Relaxed point defects in Ag2MgSiSe4 (I-42m)

Each is one defect in a periodic cell, named by the atoms that it adds and removes. Nearby atoms may have rearranged, and its site needn't be the most stable one. Unless it was free, the lattice is the bulk crystal's, which may come from another functional.

One Se vacancy (Ag12Mg6Se23Si6, charge -2), relaxed in r2SCAN+rVV10:
47
Lattice="2.8714 -8.6142 -6.0171 2.8714 8.6142 -6.0171 8.6142 -2.8714 6.0171" pbc="T T T"
Ag 5.751 -2.612 -9.017
Ag 8.281 0.643 -8.657
Ag 6.382 2.533 -8.629
Se 10.038 -1.153 -7.494
Se 7.051 -4.334 -7.401
Se 4.551 4.234 -7.433
Se 4.61 -1.058 -7.27
Mg 8.073 2.321 -6.442
Mg 2.959 -2.745 -6.161
Si 5.757 -5.704 -6.099
Mg 8.598 -2.773 -5.969
Si 5.756 5.653 -6.02
Mg 2.942 -8.522 -5.873
Mg 2.916 2.789 -5.936
Si 6.048 0.285 -5.825
Se 7.035 -7.081 -4.801
Se 4.33 -4.488 -4.812
Se 10.038 1.348 -4.813
Se 7.108 4.285 -4.787
Se 10.242 -4.373 -4.667
Se 12.821 -1.1 -4.645
Se 4.622 7.109 -4.63
Se 7 -1.431 -4.472
Se 4.353 1.258 -4.454
Ag 8.513 -5.69 -3.129
Ag 5.672 -3.17 -3.007
Ag 11.645 -2.801 -3.022
Ag 2.723 -0.162 -2.985
Ag 8.717 -0.084 -3.035
Ag 5.727 2.922 -2.99
Ag 8.477 5.708 -2.984
Ag 11.431 2.67 -2.938
Se 9.895 -7.252 -1.436
Se 4.173 -1.671 -1.404
Se 1.549 1.591 -1.42
Se 7.402 1.598 -1.383
Se 7.221 -4.339 -1.273
Se 9.929 -1.64 -1.295
Se 9.994 4.249 -1.34
Si 8.573 -8.554 -0.059
Mg 5.759 -0.027 -0.112
Si 8.546 -2.978 -0.022
Si 8.67 2.919 -0.005
Se 9.839 -4.318 1.333
Se 7.261 -1.619 1.335
Se 9.997 1.645 1.367
Ag 8.584 0.026 2.912

One Se vacancy (Ag12Mg6Se23Si6, charge -1, atomic moments summing to 0.5 μB), relaxed in r2SCAN+rVV10:
47
Lattice="2.8714 -8.6142 -6.0171 2.8714 8.6142 -6.0171 8.6142 -2.8714 6.0171" pbc="T T T"
Ag 5.82 -2.741 -9.112
Ag 7.839 0.595 -7.477
Se 4.604 4.352 -7.468
Se 7.031 -4.467 -7.416
Se 4.384 -1.392 -7.401
Se 9.927 -1.133 -7.436
Si 5.744 -5.82 -6.081
Si 5.883 -0.116 -6.132
Si 11.405 0.009 -6.052
Mg 2.981 2.856 -6.051
Mg 2.871 -8.551 -6.018
Mg 8.573 -2.901 -6.002
Se 4.262 -4.647 -4.772
Se 4.55 1.239 -4.769
Se 6.848 -7.203 -4.656
Se 10.236 -4.443 -4.699
Se 12.808 -1.143 -4.68
Se 10.095 1.356 -4.72
Se 7.061 4.463 -4.683
Se 4.553 7.172 -4.674
Se 6.906 -1.531 -4.564
Ag 8.548 -5.857 -3.252
Ag 11.611 -2.818 -3.087
Ag 8.586 -0.132 -3.14
Ag 2.965 -0.028 -3.094
Ag 5.749 2.825 -3.052
Ag 5.53 -3.242 -2.998
Ag 11.503 2.783 -2.974
Ag 8.479 5.859 -2.944
Ag 3.865 -5.703 -2.291
Se 1.574 1.539 -1.494
Se 9.824 -7.326 -1.445
Se 7.464 -4.162 -1.444
Se 4.219 -1.611 -1.395
Se 9.986 -1.535 -1.378
Se 7.352 1.533 -1.396
Se 9.922 4.233 -1.422
Mg 5.74 -5.616 -0.197
Mg 11.404 -5.797 -0.055
Si 8.65 2.872 -0.065
Si 2.861 -2.835 -0.005
Si 8.668 -2.838 -0.033
Mg 5.716 0.03 -0.003
Se 9.909 -4.191 1.347
Se 7.303 -1.582 1.325
Se 9.998 1.599 1.285
Ag 8.621 0.056 2.925

One Se vacancy (Ag12Mg6Se23Si6, charge -3, atomic moments summing to 0.5 μB), relaxed in r2SCAN+rVV10:
47
Lattice="2.8714 -8.6142 -6.0171 2.8714 8.6142 -6.0171 8.6142 -2.8714 6.0171" pbc="T T T"
Mg 5.848 0.127 -11.741
Ag 5.743 -2.574 -9.047
Ag 8.197 0.579 -8.665
Ag 6.33 2.465 -8.647
Se 9.997 -1.158 -7.518
Se 4.567 4.215 -7.465
Se 7.036 -4.351 -7.441
Se 4.525 -1.139 -7.252
Mg 8.112 2.367 -6.527
Si 5.755 -5.713 -6.111
Mg 8.582 -2.784 -6.013
Si 11.384 0.07 -6.04
Mg 2.94 2.809 -5.96
Si 5.787 5.61 -5.983
Si 6.019 0.249 -5.907
Se 7.033 -7.077 -4.802
Se 4.336 -4.501 -4.812
Se 9.97 1.438 -4.824
Se 7.212 4.226 -4.795
Se 10.237 -4.359 -4.679
Se 12.853 -1.062 -4.601
Se 4.656 7.142 -4.578
Se 7.014 -1.429 -4.502
Se 4.37 1.269 -4.48
Ag 8.512 -5.679 -3.138
Ag 8.736 -0.072 -3.064
Ag 5.669 -3.15 -3.026
Ag 11.681 -2.788 -3.047
Ag 2.772 -0.159 -2.984
Ag 5.765 2.932 -3.017
Ag 8.478 5.689 -2.951
Ag 11.403 2.656 -2.914
Se 9.858 -7.258 -1.436
Se 4.195 -1.673 -1.384
Se 1.541 1.567 -1.405
Se 7.411 1.6 -1.371
Se 7.241 -4.306 -1.29
Se 9.954 -1.607 -1.306
Se 10.03 4.276 -1.282
Mg 11.503 -5.672 -0.118
Mg 5.764 -0.026 -0.097
Si 8.569 -2.955 -0.024
Si 8.679 2.929 0
Se 7.261 -1.615 1.349
Se 9.832 -4.308 1.365
Se 9.991 1.636 1.373
Ag 8.573 0.027 2.94

One Si vacancy (Ag12Mg6Se24Si5, charge -4), relaxed in r2SCAN+rVV10:
47
Lattice="2.8714 -8.6142 -6.0171 2.8714 8.6142 -6.0171 8.6142 -2.8714 6.0171" pbc="T T T"
Mg 5.716 -0.021 -11.766
Ag 5.452 -2.66 -9.126
Se 6.936 -4.336 -7.428
Se 10.169 -1.269 -7.384
Se 4.474 4.394 -7.351
Se 4.417 -1.266 -7.308
Se 7 1.207 -7.283
Mg 2.916 -2.762 -6.099
Mg 8.491 2.732 -6.08
Si 5.723 -5.656 -6.043
Si 11.457 -0.016 -5.968
Mg 8.482 -2.761 -5.949
Mg 2.992 2.781 -5.861
Se 7.144 -7.038 -4.859
Se 10.093 -4.488 -4.801
Se 6.977 -1.245 -4.772
Se 4.509 -4.336 -4.655
Se 4.498 1.238 -4.722
Se 10.14 1.252 -4.604
Se 7.046 4.424 -4.634
Se 4.556 7.051 -4.555
Se 12.745 -1.239 -4.523
Ag 11.547 -3.177 -3.078
Ag 5.768 -8.189 -2.992
Ag 3.23 -5.816 -2.984
Ag 8.586 -5.777 -3.001
Ag 6.105 -2.753 -2.967
Ag 8.604 -0.479 -3.04
Ag 2.922 0.388 -2.975
Ag 5.457 2.823 -3.02
Ag 11.513 2.803 -2.996
Ag 8.612 5.755 -2.986
Se 7.403 1.584 -1.584
Se 4.108 -1.615 -1.477
Se 9.909 -7.314 -1.297
Se 10.01 -1.656 -1.269
Se 9.978 4.211 -1.304
Se 7.326 -4.253 -1.236
Se 1.439 1.576 -1.223
Mg 5.774 -0.011 -0.306
Si 8.579 2.84 -0.091
Si 2.89 -2.881 0.008
Si 8.654 -2.9 0.053
Se 7.254 -1.533 1.283
Se 9.868 1.535 1.266
Se 9.931 -4.139 1.472
Ag 8.582 -0.006 2.993

One Si vacancy (Ag12Mg6Se24Si5, charge -3, atomic moments summing to 0.7 μB), relaxed in r2SCAN+rVV10:
47
Lattice="2.8714 -8.6142 -6.0171 2.8714 8.6142 -6.0171 8.6142 -2.8714 6.0171" pbc="T T T"
Mg 5.73 0 -11.84
Ag 5.423 -2.621 -9.11
Se 6.936 -4.338 -7.463
Se 10.101 -1.18 -7.421
Se 4.579 4.353 -7.39
Se 4.406 -1.278 -7.246
Se 6.906 1.167 -7.032
Si 5.735 -5.669 -6.068
Mg 8.478 -2.739 -6.011
Si 11.453 -0.006 -5.975
Mg 2.995 2.786 -5.96
Mg 8.526 2.775 -6.034
Si 5.764 5.739 -5.988
Se 7.102 -7.035 -4.805
Se 10.105 -4.452 -4.834
Se 4.47 -4.377 -4.679
Se 6.943 -1.288 -4.738
Se 12.76 -1.247 -4.55
Se 4.453 1.295 -4.646
Se 10.154 1.259 -4.592
Se 7.077 4.468 -4.612
Se 4.53 7.066 -4.562
Ag 11.617 -3.234 -3.1
Ag 8.581 -0.431 -3.05
Ag 3.44 -5.993 -2.974
Ag 8.628 -5.744 -3.04
Ag 5.959 -2.804 -2.97
Ag 2.886 0.175 -3.014
Ag 5.558 2.865 -3.015
Ag 5.577 -8.034 -2.933
Ag 11.533 2.751 -2.932
Se 7.399 1.572 -1.556
Se 4.141 -1.589 -1.41
Se 9.975 4.224 -1.352
Se 9.895 -7.329 -1.335
Se 7.325 -4.247 -1.28
Se 10.011 -1.683 -1.329
Se 1.487 1.576 -1.291
Mg 5.795 0.005 -0.208
Mg 11.476 -5.67 -0.098
Si 8.6 2.859 -0.106
Si 8.649 -2.899 0.029
Se 9.912 1.554 1.233
Se 7.291 -1.54 1.301
Se 9.888 -4.188 1.44
Ag 8.626 0.036 2.971
Ag 5.72 -2.783 3.073

One interstitial Se atom (Ag12Mg6Se25Si6, charge -2), relaxed in r2SCAN+rVV10:
49
Lattice="2.8714 -8.6142 -6.0171 2.8714 8.6142 -6.0171 8.6142 -2.8714 6.0171" pbc="T T T"
Ag 5.858 -2.707 -9.12
Se 6.893 -4.572 -7.598
Se 4.743 4.477 -7.505
Se 4.354 -1.4 -7.438
Se 10.051 -1.153 -7.336
Se 7.01 1.229 -7.324
Mg 8.348 -2.862 -6.333
Mg 3.084 2.787 -6.335
Si 5.555 -5.691 -6.091
Si 5.643 -0.094 -6.053
Mg 14.101 -2.958 -5.992
Mg 8.562 2.748 -5.86
Si 11.393 -0.046 -5.76
Se 10.327 -3.941 -5.233
Se 7.018 -6.701 -4.727
Se 4.423 -4.311 -4.658
Se 6.865 -1.494 -4.745
Se 4.361 1.229 -4.718
Se 4.559 7.223 -4.715
Se 7.145 4.577 -4.615
Se 12.629 -1.455 -4.401
Se 10.035 1.194 -4.382
Se 10.224 -7.006 -3.952
Ag 8.673 -4.863 -3.459
Ag 3.011 -5.908 -3.183
Ag 5.819 2.836 -3.22
Ag 5.932 -8.346 -3.106
Ag 8.37 -0.29 -3.027
Ag 11.098 -3.176 -2.881
Ag 11.511 2.839 -2.928
Ag 2.807 0.077 -2.835
Ag 5.786 -2.968 -2.741
Ag 8.684 5.866 -2.74
Se 7.229 1.488 -1.482
Se 9.851 4.026 -1.366
Se 7.375 -4.439 -1.273
Se 9.802 -1.636 -1.291
Se 1.292 1.584 -1.301
Se 4.339 -1.381 -1.224
Se 9.768 -7.452 -1.073
Mg 11.366 -5.833 -0.014
Si 2.978 -2.775 -0.014
Si 8.612 -3.042 0.087
Si 8.409 2.59 0.192
Mg 5.928 0.197 0.339
Se 10.452 1.637 0.973
Se 10.006 -4.237 1.441
Se 7.407 -1.74 1.439
Ag 9.347 -0.154 2.483

One interstitial Se atom (Ag12Mg6Se25Si6, charge -1, atomic moments summing to 0.7 μB), relaxed in r2SCAN+rVV10:
49
Lattice="2.8714 -8.6142 -6.0171 2.8714 8.6142 -6.0171 8.6142 -2.8714 6.0171" pbc="T T T"
Ag 5.871 -2.731 -9.092
Se 6.944 -4.579 -7.577
Se 4.718 4.481 -7.501
Se 4.355 -1.409 -7.434
Se 10.083 -1.162 -7.352
Se 6.989 1.237 -7.315
Mg 8.368 -2.818 -6.35
Mg 3.105 2.784 -6.326
Si 5.613 -5.686 -6.073
Mg 14.15 -2.924 -5.955
Si 5.638 -0.101 -6.044
Mg 8.543 2.758 -5.872
Si 11.404 -0.023 -5.797
Se 10.251 -3.991 -5.135
Se 7.017 -6.786 -4.696
Se 6.871 -1.499 -4.744
Se 4.356 1.222 -4.708
Se 4.546 7.195 -4.702
Se 4.446 -4.339 -4.647
Se 7.136 4.58 -4.631
Se 12.628 -1.427 -4.439
Se 10.047 1.215 -4.424
Se 10.276 -6.989 -4.053
Ag 8.666 -4.998 -3.364
Ag 2.999 -5.906 -3.174
Ag 5.823 2.833 -3.245
Ag 5.857 -8.381 -3.066
Ag 8.391 -0.275 -3.071
Ag 11.143 -3.116 -2.859
Ag 2.781 0.086 -2.858
Ag 11.495 2.821 -2.934
Ag 5.774 -2.952 -2.755
Ag 8.644 5.795 -2.739
Se 7.27 1.515 -1.52
Se 7.35 -4.38 -1.252
Se 9.793 -1.601 -1.284
Se 4.31 -1.381 -1.259
Se 1.336 1.595 -1.288
Se 9.886 4.043 -1.316
Se 9.782 -7.424 -1.128
Mg 11.383 -5.836 0.006
Si 2.97 -2.771 -0.024
Si 8.621 -3.006 0.096
Si 8.472 2.65 0.105
Mg 5.919 0.174 0.243
Se 10.425 1.606 1.03
Se 9.982 -4.234 1.445
Se 7.359 -1.739 1.461
Ag 9.246 -0.151 2.522

One interstitial Ag atom (Ag13Mg6Se24Si6, charge +1), relaxed in r2SCAN+rVV10:
49
Lattice="2.8714 -8.6142 -6.0171 2.8714 8.6142 -6.0171 8.6142 -2.8714 6.0171" pbc="T T T"
Ag 8.511 0.025 -9.057
Ag 6.008 -2.735 -8.821
Se 6.996 1.306 -7.353
Se 4.447 4.43 -7.394
Se 7.147 -4.483 -7.316
Se 4.432 -1.333 -7.318
Se 10.082 -1.237 -7.343
Si 5.742 -5.744 -6.027
Si 5.739 -0.01 -5.983
Si 11.476 0 -6.02
Mg 8.62 2.81 -6.02
Mg 2.961 2.855 -6.013
Mg 8.605 -2.836 -5.942
Se 7.007 -7.066 -4.659
Se 4.483 -4.41 -4.681
Se 12.859 -1.236 -4.692
Se 7.099 4.476 -4.716
Se 4.427 7.047 -4.719
Se 10.19 -4.416 -4.612
Se 7.064 -1.252 -4.605
Se 4.374 1.22 -4.626
Se 10.168 1.265 -4.637
Ag 5.577 3.014 -3.253
Ag 11.763 -2.962 -3.158
Ag 8.628 -5.804 -3.038
Ag 2.944 -5.68 -3.015
Ag 5.785 -2.869 -3.015
Ag 2.768 -0.034 -2.959
Ag 11.455 2.83 -3.008
Ag 8.63 0.016 -2.872
Ag 8.401 5.694 -2.828
Se 9.915 -7.353 -1.388
Se 7.296 -4.255 -1.401
Se 10.02 -1.771 -1.403
Se 4.161 -1.584 -1.408
Se 1.542 1.643 -1.409
Se 7.196 1.765 -1.403
Se 9.94 4.21 -1.377
Mg 11.455 -5.803 -0.001
Si 8.6 -3.01 -0.018
Si 2.876 -2.87 -0.033
Mg 5.642 -0.003 -0.027
Ag 8.635 0.02 0
Mg 0.026 0.051 -0.039
Si 8.627 2.973 0.008
Se 9.903 -4.24 1.37
Se 7.192 -1.756 1.364
Se 10.062 1.769 1.409
Ag 8.59 0.021 2.854

One interstitial Mg atom (Ag12Mg7Se24Si6, charge +1, atomic moments summing to 0.6 μB), relaxed in r2SCAN+rVV10:
49
Lattice="2.8714 -8.6142 -6.0171 2.8714 8.6142 -6.0171 8.6142 -2.8714 6.0171" pbc="T T T"
Ag 8.391 -0.011 -9.076
Ag 6.001 -2.911 -8.795
Se 4.442 -1.347 -7.413
Se 10.099 -1.177 -7.395
Se 4.468 4.384 -7.414
Se 7.236 -4.564 -7.295
Se 6.988 1.315 -7.332
Mg 2.894 -8.56 -6.03
Si 5.773 -5.729 -5.992
Mg 8.672 -2.83 -6.02
Si 5.758 -0.086 -6.023
Mg 8.604 2.82 -5.989
Si 5.716 5.703 -6.032
Mg 3.169 2.798 -5.914
Se 4.49 -4.367 -4.699
Se 7.074 -1.364 -4.685
Se 12.847 -1.209 -4.705
Se 7.085 4.473 -4.667
Se 4.362 6.975 -4.708
Se 6.967 -7.06 -4.574
Se 10.202 -4.279 -4.579
Se 4.402 1.054 -4.597
Se 10.19 1.298 -4.631
Ag 5.608 2.879 -3.279
Ag 2.986 -5.694 -3.064
Ag 8.661 -5.741 -3.101
Ag 5.797 -2.865 -2.984
Ag 11.681 -2.781 -3.049
Ag 8.551 0.015 -3.021
Ag 2.685 -0.07 -2.944
Ag 11.425 2.84 -2.919
Ag 8.481 5.842 -2.937
Se 9.902 -7.296 -1.402
Se 7.301 -4.248 -1.383
Se 4.1 -1.643 -1.423
Se 7.107 1.558 -1.419
Se 9.931 4.326 -1.41
Se 9.951 -1.605 -1.309
Se 1.579 1.613 -1.335
Mg 5.446 0.028 -0.089
Si 8.607 -8.582 -0.021
Mg 11.473 -5.768 -0.039
Si 8.585 -2.997 -0.01
Mg 8.637 0.144 -0.002
Si 8.637 3.046 0.028
Se 7.248 -1.572 1.281
Se 9.861 -4.256 1.358
Se 10.205 1.517 1.422
Ag 8.667 0.055 2.994

Se in place of one Ag atom (Ag11Mg6Se25Si6, charge +1), relaxed in r2SCAN+rVV10:
48
Lattice="2.8714 -8.6142 -6.0171 2.8714 8.6142 -6.0171 8.6142 -2.8714 6.0171" pbc="T T T"
Ag 5.769 -2.825 -8.972
Se 6.224 3.094 -8.258
Se 7.057 -4.47 -7.429
Se 4.347 -1.264 -7.434
Se 10.085 -1.311 -7.425
Se 4.471 4.363 -7.202
Se 7.154 1.199 -7.042
Si 5.696 -5.747 -6.113
Mg 8.593 -2.924 -6.034
Si 5.589 -0.149 -5.912
Se 4.345 -4.441 -4.836
Se 12.898 -1.061 -4.761
Se 6.982 -7.015 -4.708
Se 10.283 -4.389 -4.71
Se 10.167 1.275 -4.688
Se 4.353 7.131 -4.681
Se 7 -1.371 -4.635
Se 4.408 1.259 -4.59
Se 7.022 4.527 -4.512
Ag 8.583 -5.621 -3.179
Ag 11.653 -2.684 -3.231
Ag 5.625 -2.994 -3.056
Ag 5.677 -8.523 -3.019
Ag 2.806 -0.121 -3.017
Ag 8.651 -0.055 -3.029
Ag 11.572 2.713 -3.026
Ag 5.792 2.793 -2.983
Se 9.774 -7.301 -1.543
Se 1.554 1.562 -1.47
Se 7.271 -4.195 -1.397
Se 9.926 -1.684 -1.431
Se 7.351 1.508 -1.35
Se 10.009 4.087 -1.417
Se 4.172 -1.594 -1.334
Mg 11.35 -5.797 -0.17
Mg 11.402 -11.387 -0.083
Si 8.574 -8.616 -0.099
Si 8.592 -2.919 -0.043
Mg 5.732 0.006 0.024
Si 8.652 2.852 -0.036
Si 2.915 -2.765 0.142
Mg 11.324 -0.194 0.087
Mg 5.788 -5.576 0.164
Se 9.886 -4.249 1.303
Se 7.333 -1.585 1.319
Se 9.981 1.601 1.344
Ag 8.609 0.045 2.944
Ag 5.865 -2.812 3.101

Se in place of one Mg atom (Ag12Mg5Se25Si6, charge +2), relaxed in r2SCAN+rVV10:
48
Lattice="2.8714 -8.6142 -6.0171 2.8714 8.6142 -6.0171 8.6142 -2.8714 6.0171" pbc="T T T"
Ag 5.67 2.739 -9.197
Ag 8.488 -0.027 -9.131
Ag 5.795 -2.623 -8.986
Se 7.045 -4.354 -7.418
Se 10.115 -1.281 -7.438
Se 7.01 1.297 -7.429
Se 4.506 4.317 -7.414
Se 4.378 -1.275 -7.344
Si 5.733 -5.691 -6.08
Si 11.389 0.035 -6.063
Mg 8.65 -2.87 -6.003
Si 5.758 -0.002 -6.015
Mg 2.911 2.853 -5.946
Se 14.066 -3.285 -5.606
Se 6.995 -7.071 -4.738
Se 4.421 -4.458 -4.67
Se 7.082 -1.278 -4.671
Se 12.533 -1.35 -4.653
Se 7.221 4.342 -4.654
Se 4.645 6.808 -4.745
Se 10.131 -4.476 -4.566
Se 4.458 1.246 -4.6
Se 10.208 1.362 -4.622
Ag 5.834 -2.946 -3.118
Ag 5.691 2.942 -3.053
Ag 8.492 -5.84 -2.98
Ag 8.557 0.097 -3.025
Ag 11.287 -2.857 -2.858
Ag 2.837 0.121 -2.805
Se 4.256 -1.659 -1.468
Se 9.902 -7.331 -1.368
Se 7.339 -4.146 -1.368
Se 1.487 1.683 -1.36
Se 9.841 -1.431 -1.298
Se 7.303 1.654 -1.341
Se 9.952 4.112 -1.229
Mg 5.812 -5.815 -0.087
Si 3.077 -3.076 -0.112
Mg 5.728 -0.017 -0.058
Mg 11.439 -5.748 0.038
Si 8.608 -2.825 0.026
Si 8.555 2.797 0.167
Se 9.972 -4.059 1.378
Se 7.257 -1.546 1.364
Se 10.002 1.604 1.471
Ag 8.593 0.022 2.947
Ag 8.797 -5.707 2.998
Ag 5.807 -2.862 3.085

Se in place of one Mg atom (Ag12Mg5Se25Si6, charge -2), relaxed in r2SCAN+rVV10:
48
Lattice="2.8714 -8.6142 -6.0171 2.8714 8.6142 -6.0171 8.6142 -2.8714 6.0171" pbc="T T T"
Ag 5.895 -2.878 -9.107
Se 10.137 -1.196 -7.481
Se 4.686 4.231 -7.534
Se 7.218 -4.317 -7.353
Se 7.118 1.179 -7.302
Se 4.495 -1.5 -7.12
Si 5.833 -5.661 -6.106
Si 11.144 0.3 -6.059
Si 5.647 5.741 -6.085
Mg 8.723 -2.735 -5.942
Si 5.776 -0.032 -5.931
Se 13.549 -2.155 -5.148
Se 4.253 7.081 -4.967
Se 9.847 1.7 -4.798
Se 7.081 -6.973 -4.656
Se 10.234 -4.466 -4.692
Se 4.495 -4.44 -4.652
Se 4.432 1.324 -4.686
Se 6.955 4.571 -4.608
Se 7.161 -1.197 -4.523
Se 11.886 -0.719 -4.196
Ag 3.48 -6.527 -3.522
Ag 12.447 -3.734 -3.456
Ag 5.634 -8.747 -3.285
Ag 5.757 -2.813 -3.064
Ag 8.689 -5.723 -2.977
Ag 2.862 0.067 -3.014
Ag 5.783 2.82 -3.011
Ag 8.976 0.057 -2.893
Ag 11.43 2.566 -2.852
Ag 8.699 5.678 -2.944
Se 7.318 -4.118 -1.387
Se 10.065 -1.808 -1.393
Se 4.159 -1.582 -1.393
Se 7.262 1.408 -1.381
Se 9.891 4.032 -1.399
Se 9.914 -7.341 -1.302
Se 1.677 1.632 -1.328
Mg 5.457 -5.444 -0.174
Mg 11.511 -0.001 -0.17
Si 8.575 2.797 -0.108
Si 8.628 -2.853 0.034
Mg 5.659 -0.04 0.025
Mg 11.345 -5.777 0.193
Se 9.941 1.527 1.269
Se 7.307 -1.538 1.375
Se 9.792 -4.187 1.499
Ag 8.769 -0.022 3.016

Se in place of one Mg atom (Ag12Mg5Se25Si6, charge +1, atomic moments summing to 0.7 μB), loosely relaxed in r2SCAN+rVV10:
48
Lattice="2.8714 -8.6142 -6.0171 2.8714 8.6142 -6.0171 8.6142 -2.8714 6.0171" pbc="T T T"
Ag 5.697 2.746 -9.202
Ag 8.494 -0.027 -9.145
Ag 5.745 -2.827 -8.948
Se 7.124 -4.37 -7.355
Se 4.42 -1.286 -7.353
Se 10.138 -1.246 -7.443
Se 7.017 1.299 -7.43
Se 4.489 4.331 -7.424
Si 5.776 -5.678 -6.05
Mg 2.87 -2.843 -5.958
Mg 8.681 -2.827 -5.989
Si 5.765 0.002 -6.021
Mg 2.907 2.842 -5.976
Se 13.987 -3.331 -5.625
Se 7.016 -7.07 -4.705
Se 7.097 -1.264 -4.67
Se 12.531 -1.301 -4.661
Se 10.176 1.396 -4.65
Se 7.166 4.389 -4.662
Se 4.553 6.793 -4.7
Se 10.165 -4.463 -4.589
Se 4.452 -4.433 -4.65
Se 4.458 1.263 -4.627
Ag 5.844 -2.905 -3.086
Ag 5.702 2.924 -3.055
Ag 8.558 -5.827 -3
Ag 8.595 0.089 -3.02
Ag 11.357 -2.868 -2.871
Ag 8.665 5.75 -2.941
Ag 2.841 0.162 -2.829
Se 4.205 -1.633 -1.463
Se 7.349 -4.158 -1.37
Se 9.94 -7.294 -1.347
Se 9.854 -1.471 -1.314
Se 7.269 1.596 -1.349
Se 1.527 1.7 -1.313
Se 9.901 4.066 -1.271
Mg 5.763 -5.765 -0.092
Si 3.006 -3.019 -0.101
Si 8.531 -8.533 -0.049
Si 8.611 -2.842 0.02
Mg 5.693 -0.036 -0.041
Si 8.527 2.763 0.132
Se 9.973 -4.057 1.393
Se 7.262 -1.56 1.357
Se 9.959 1.553 1.423
Ag 8.776 -5.725 2.977
Ag 8.592 -0.012 2.983

Se in place of one Mg atom (Ag12Mg5Se25Si6, charge -1, atomic moments summing to 0.7 μB), loosely relaxed in r2SCAN+rVV10:
48
Lattice="2.8714 -8.6142 -6.0171 2.8714 8.6142 -6.0171 8.6142 -2.8714 6.0171" pbc="T T T"
Ag 8.454 -0.063 -9.248
Ag 5.891 -2.806 -9.066
Se 10.113 -1.195 -7.476
Se 4.673 4.227 -7.489
Se 7.169 -4.342 -7.343
Se 7.086 1.236 -7.275
Se 4.484 -1.456 -7.148
Si 5.81 -5.687 -6.072
Si 5.659 5.733 -6.054
Mg 8.682 -2.755 -5.955
Si 5.766 -0.023 -5.901
Se 13.544 -2.184 -5.409
Se 4.275 7.096 -4.937
Se 9.85 1.63 -4.753
Se 10.302 -4.396 -4.69
Se 7.084 -6.984 -4.646
Se 4.413 -4.525 -4.628
Se 4.431 1.313 -4.63
Se 6.969 4.576 -4.569
Se 7.115 -1.244 -4.515
Se 12.032 -0.702 -4.28
Ag 3.352 -6.683 -3.539
Ag 12.511 -3.573 -3.478
Ag 5.676 -2.876 -3.066
Ag 8.703 -5.657 -3.049
Ag 2.837 0.014 -3.002
Ag 5.786 2.834 -2.985
Ag 8.911 -0.015 -2.877
Ag 11.496 2.571 -2.904
Ag 8.716 5.701 -2.908
Se 9.891 -7.311 -1.368
Se 7.328 -4.114 -1.404
Se 10.101 -1.797 -1.397
Se 4.159 -1.59 -1.366
Se 7.288 1.44 -1.362
Se 9.938 4.028 -1.399
Se 1.655 1.611 -1.326
Si 8.274 -8.287 -0.099
Mg 5.513 -5.42 -0.121
Mg 11.511 -0.003 -0.108
Si 8.607 2.804 -0.077
Si 8.643 -2.854 0.009
Mg 5.681 -0.042 0.028
Mg 11.359 -5.798 0.153
Se 9.958 1.554 1.316
Se 7.324 -1.556 1.367
Se 9.811 -4.208 1.459
Ag 8.762 -0.04 3

Se in place of one Si atom (Ag12Mg6Se25Si5, charge +1, atomic moments summing to 0.7 μB), relaxed in r2SCAN+rVV10:
48
Lattice="2.8714 -8.6142 -6.0171 2.8714 8.6142 -6.0171 8.6142 -2.8714 6.0171" pbc="T T T"
Mg 5.723 -0.002 -11.989
Ag 5.755 -2.898 -9.172
Se 4.339 -1.484 -7.557
Se 7.05 1.528 -7.642
Se 6.977 -4.363 -7.373
Se 10.113 -1.324 -7.398
Se 4.394 4.436 -7.352
Si 5.735 -5.746 -6.028
Mg 8.607 -2.893 -5.99
Se 5.755 -0.01 -6.012
Si 11.419 -0.019 -6.036
Mg 2.912 2.881 -5.9
Se 7.094 -7.02 -4.722
Se 10.168 -4.474 -4.695
Se 4.494 -4.367 -4.682
Se 12.725 -1.291 -4.661
Se 10.113 1.304 -4.705
Se 7.051 4.413 -4.7
Se 4.495 7.07 -4.659
Se 7.141 -1.393 -4.459
Se 4.481 1.419 -4.414
Ag 2.776 -5.539 -3.166
Ag 5.79 -8.518 -3.025
Ag 8.649 -5.781 -3.014
Ag 11.449 -2.913 -3.043
Ag 2.835 0.033 -2.981
Ag 11.451 2.821 -3.028
Ag 8.573 5.699 -2.989
Ag 5.773 -2.914 -2.89
Ag 8.766 -0.078 -2.923
Ag 5.813 3.043 -2.846
Se 9.879 -7.378 -1.371
Se 7.411 -4.188 -1.358
Se 4.154 -1.572 -1.367
Se 7.362 1.538 -1.397
Se 9.933 4.169 -1.353
Se 10.033 -1.598 -1.257
Se 1.525 1.576 -1.327
Mg 5.749 -5.713 -0.089
Mg 11.413 -5.795 -0.034
Si 2.873 -2.876 -0.005
Si 8.656 -2.883 0.046
Mg 5.766 -0.02 -0.038
Si 8.62 2.86 -0.016
Se 9.942 -4.204 1.396
Se 7.285 -1.615 1.353
Se 9.858 1.537 1.368
Ag 8.573 -0.069 2.997
